Relaxed surfaces of Ta3Tc (P4/mmm)

Miller indices refer to the conventional cell with roughly a = 3.2 Å, c = 6.6 Å. A slab's termination, or an adsorbate's site, needn't be the most stable one. Unless it was free, the lattice is the bulk crystal's, which may come from another functional.

A (102) slab (21 Ta and 7 Tc atoms), relaxed in r2SCAN:
28
Lattice="3.1985 0 0 0 9.2099 0 0 0 28.8256" pbc="T T F"
Ta 1.599 2.401 7.526
Ta 0 4.825 7.498
Ta 1.599 7.203 7.626
Tc 0 0.223 7.672
Ta 1.599 0.21 9.785
Ta 0 2.576 9.81
Ta 1.599 4.927 9.833
Tc 0 7.16 9.805
Ta 0 0.319 12.125
Tc 0 4.936 12.099
Ta 1.599 7.163 12.061
Ta 1.599 2.697 12.167
Ta 1.599 4.946 14.348
Tc 0 2.707 14.413
Ta 0 7.312 14.413
Ta 1.599 0.468 14.477
Tc 0 0.478 16.726
Ta 1.599 2.717 16.658
Ta 0 5.095 16.7
Ta 1.599 7.461 16.765
Ta 1.599 0.487 18.992
Ta 0 2.838 19.015
Ta 1.599 5.204 19.041
Tc 0 7.464 19.02
Tc 0 5.191 21.153
Ta 1.599 7.42 21.199
Ta 0 0.589 21.327
Ta 1.599 3.013 21.299

A (110) slab (21 Ta and 7 Tc atoms), relaxed in r2SCAN:
28
Lattice="4.5233 0 0 0 6.6258 0 0 0 28.4699" pbc="T T F"
Ta 0 0 7.492
Ta 2.262 1.767 7.496
Ta 2.262 4.859 7.496
Tc 0 3.313 7.581
Ta 2.262 0 9.691
Ta 0 1.727 9.708
Tc 2.262 3.313 9.69
Ta 0 4.899 9.708
Ta 0 0 11.984
Ta 2.262 1.74 11.975
Tc 0 3.313 11.967
Ta 2.262 4.885 11.975
Ta 2.262 0 14.235
Ta 0 1.741 14.235
Tc 2.262 3.313 14.235
Ta 0 4.885 14.235
Ta 0 0 16.486
Ta 2.262 1.74 16.495
Tc 0 3.313 16.503
Ta 2.262 4.885 16.495
Ta 2.262 0 18.779
Ta 0 1.727 18.762
Tc 2.262 3.313 18.78
Ta 0 4.899 18.762
Tc 0 3.313 20.889
Ta 0 0 20.977
Ta 2.262 1.767 20.974
Ta 2.262 4.859 20.974

A (101) slab (30 Ta and 10 Tc atoms), relaxed in r2SCAN:
40
Lattice="6.3969 0 0 0 7.3574 0 0 0 29.3021" pbc="T T F"
Tc 0 2.927 7.746
Ta 1.575 0.99 8.329
Ta 4.822 0.99 8.329
Ta 0 6.033 8.847
Ta 3.198 6.099 8.839
Ta 1.594 3.762 9.561
Ta 4.803 3.762 9.561
Tc 3.198 1.628 10.345
Tc 0 1.602 10.378
Ta 1.599 6.852 11.073
Ta 4.798 6.852 11.073
Ta 0 4.597 11.76
Ta 3.198 4.607 11.752
Ta 1.595 2.336 12.472
Ta 4.801 2.336 12.472
Tc 0 0.206 13.224
Tc 3.198 0.213 13.203
Ta 1.597 5.451 13.959
Ta 4.8 5.451 13.959
Ta 3.198 3.191 14.632
Ta 0 3.181 14.67
Ta 1.601 0.921 15.344
Ta 4.796 0.921 15.344
Tc 0 6.16 16.099
Tc 3.198 6.166 16.078
Ta 1.603 4.036 16.83
Ta 4.794 4.036 16.83
Ta 3.198 1.775 17.542
Ta 0 1.765 17.55
Ta 1.599 6.877 18.229
Ta 4.798 6.877 18.229
Tc 3.198 4.77 18.924
Tc 0 4.744 18.957
Ta 1.604 2.611 19.741
Ta 4.793 2.611 19.741
Ta 0 0.273 20.463
Ta 3.198 0.339 20.455
Ta 1.624 5.383 20.973
Ta 4.773 5.383 20.973
Tc 3.198 3.445 21.556

A (103) slab (42 Ta and 14 Tc atoms), relaxed in r2SCAN:
56
Lattice="3.1985 0 0 0 23.3215 0 0 0 27.6219" pbc="T T F"
Ta 0 0.086 7.676
Ta 1.599 2.352 8.094
Ta 1.599 14.135 8.148
Tc 0 16.146 8.473
Tc 0 4.497 8.567
Ta 1.599 6.66 8.829
Ta 1.599 18.333 8.766
Ta 0 20.704 9.148
Ta 0 9.002 9.212
Ta 1.599 11.297 9.74
Ta 1.599 23.038 9.88
Tc 0 13.539 10.153
Tc 0 1.903 10.256
Ta 1.599 15.797 10.604
Ta 1.599 4.109 10.655
Ta 0 6.42 11.115
Ta 0 18.116 11.063
Ta 1.599 20.388 11.55
Ta 1.599 8.708 11.559
Tc 0 10.895 11.918
Tc 0 22.574 12.032
Ta 1.599 13.108 12.344
Ta 1.599 1.477 12.458
Ta 0 15.442 12.891
Ta 0 3.781 12.971
Ta 1.599 17.762 13.404
Ta 1.599 6.095 13.464
Tc 0 8.279 13.811
Tc 0 19.94 13.811
Ta 1.599 10.464 14.158
Ta 1.599 22.118 14.218
Ta 0 1.116 14.731
Ta 0 12.778 14.65
Ta 1.599 15.082 15.164
Ta 1.599 3.451 15.278
Tc 0 17.306 15.59
Tc 0 5.664 15.704
Ta 1.599 7.851 16.063
Ta 1.599 19.492 16.072
Ta 0 10.139 16.507
Ta 0 21.764 16.559
Ta 1.599 0.762 17.018
Ta 1.599 12.45 16.967
Tc 0 14.656 17.366
Tc 0 3.019 17.469
Ta 1.599 16.842 17.741
Ta 1.599 5.262 17.882
Ta 0 7.556 18.41
Ta 0 19.177 18.474
Ta 1.599 9.899 18.793
Ta 1.599 21.547 18.856
Tc 0 0.413 19.149
Tc 0 12.061 19.054
Ta 1.599 2.423 19.474
Ta 1.599 14.206 19.528
Ta 0 16.473 19.946

A (114) slab (24 Ta and 8 Tc atoms), relaxed in r2SCAN:
32
Lattice="4.5233 0 0 0 11.2135 0 0 0 24.3931" pbc="T T F"
Ta 0 0.912 7.56
Ta 0 3.804 7.601
Ta 0 6.689 7.799
Tc 0 9.526 7.76
Ta 2.262 2.154 8.753
Ta 2.262 10.452 8.788
Ta 2.262 5.006 8.905
Tc 2.262 7.678 8.911
Ta 0 8.664 10.148
Ta 0 0.306 10.178
Tc 0 5.873 10.197
Ta 0 3.128 10.25
Tc 2.262 4.048 11.526
Ta 2.262 6.796 11.498
Ta 2.262 9.657 11.539
Ta 2.262 1.323 11.573
Ta 0 4.948 12.82
Tc 0 2.223 12.867
Ta 0 7.828 12.854
Ta 0 10.689 12.895
Ta 2.262 3.144 14.143
Tc 2.262 0.399 14.196
Ta 2.262 5.965 14.215
Ta 2.262 8.821 14.246
Ta 0 1.265 15.489
Tc 0 9.807 15.482
Ta 0 4.117 15.64
Ta 0 7.033 15.605
Tc 2.262 7.958 16.633
Ta 2.262 10.796 16.594
Ta 2.262 2.467 16.792
Ta 2.262 5.359 16.834
